Relaxed crystal structures

NaZr2AsTe2 (R-3m), relaxed in r2SCAN+rVV10:
{"group": "R-3m", "cell": {"a": 4.006, "c": 32.245}, "sites": [["Na", "3a", 0, 0, 0], ["Zr", "6c", 0, 0, 0.1235], ["As", "3b", 0, 0, 0.5], ["Te", "6c", 0, 0, 0.2672]]}

Zr2AsS (R-3m), relaxed in r2SCAN+rVV10:
{"group": "R-3m", "cell": {"a": 3.775, "c": 18.385}, "sites": [["As", "3a", 0, 0, 0], ["S", "3b", 0, 0, 0.5], ["Zr", "6c", 0, 0, 0.24]]}

Zr2AsP (R-3m), relaxed in r2SCAN+rVV10:
{"group": "R-3m", "cell": {"a": 3.773, "c": 18.748}, "sites": [["As", "3a", 0, 0, 0], ["P", "3b", 0, 0, 0.5], ["Zr", "6c", 0, 0, 0.2425]]}

Zr2Pb2AsS2 (R-3m), relaxed in r2SCAN+rVV10:
{"group": "R-3m", "cell": {"a": 3.674, "c": 44.176}, "sites": [["As", "3a", 0, 0, 0], ["Zr", "6c", 0, 0, 0.2961], ["S", "6c", 0, 0, 0.4038], ["Pb", "6c", 0, 0, 0.1371]]}

Zr2Pb2AsS2 (P-3m1), relaxed in r2SCAN+rVV10:
{"group": "P-3m1", "cell": {"a": 3.672, "c": 15}, "sites": [["As", "1a", 0, 0, 0], ["Zr", "2d", "1/3", "2/3", 0.1092], ["S", "2d", "2/3", "1/3", 0.2077], ["Pb", "2d", "2/3", "1/3", 0.4108]]}

ZrNbAs (I4/mmm), relaxed in r2SCAN+rVV10:
{"group": "I4/mmm", "cell": {"a": 3.888, "c": 14.517}, "sites": [["Nb", "4c", 0, 0.5, 0], ["Zr", "4e", 0, 0, 0.3265], ["As", "4e", 0, 0, 0.1366]]}

Zr4RhAs (I422), relaxed in r2SCAN+rVV10:
{"group": "I422", "cell": {"a": 6.479, "c": 5.582}, "sites": [["Rh", "2a", 0, 0, 0], ["As", "2b", 0, 0, 0.5], ["Zr", "8j", 0.1606, 0.6606, 0.25]]}

Zr4RuAs (I422), relaxed in r2SCAN+rVV10:
{"group": "I422", "cell": {"a": 6.48, "c": 5.571}, "sites": [["Ru", "2a", 0, 0, 0], ["As", "2b", 0, 0, 0.5], ["Zr", "8j", 0.1639, 0.6639, 0.25]]}

Zr4RhAs (I422), relaxed in r2SCAN:
{"group": "I422", "cell": {"a": 6.496, "c": 5.605}, "sites": [["Rh", "2a", 0, 0, 0], ["As", "2b", 0, 0, 0.5], ["Zr", "8j", 0.1608, 0.6608, 0.25]]}

ZrNbAs (I4/mmm), relaxed in r2SCAN:
{"group": "I4/mmm", "cell": {"a": 3.9, "c": 14.546}, "sites": [["Nb", "4c", 0, 0.5, 0], ["Zr", "4e", 0, 0, 0.3268], ["As", "4e", 0, 0, 0.1366]]}
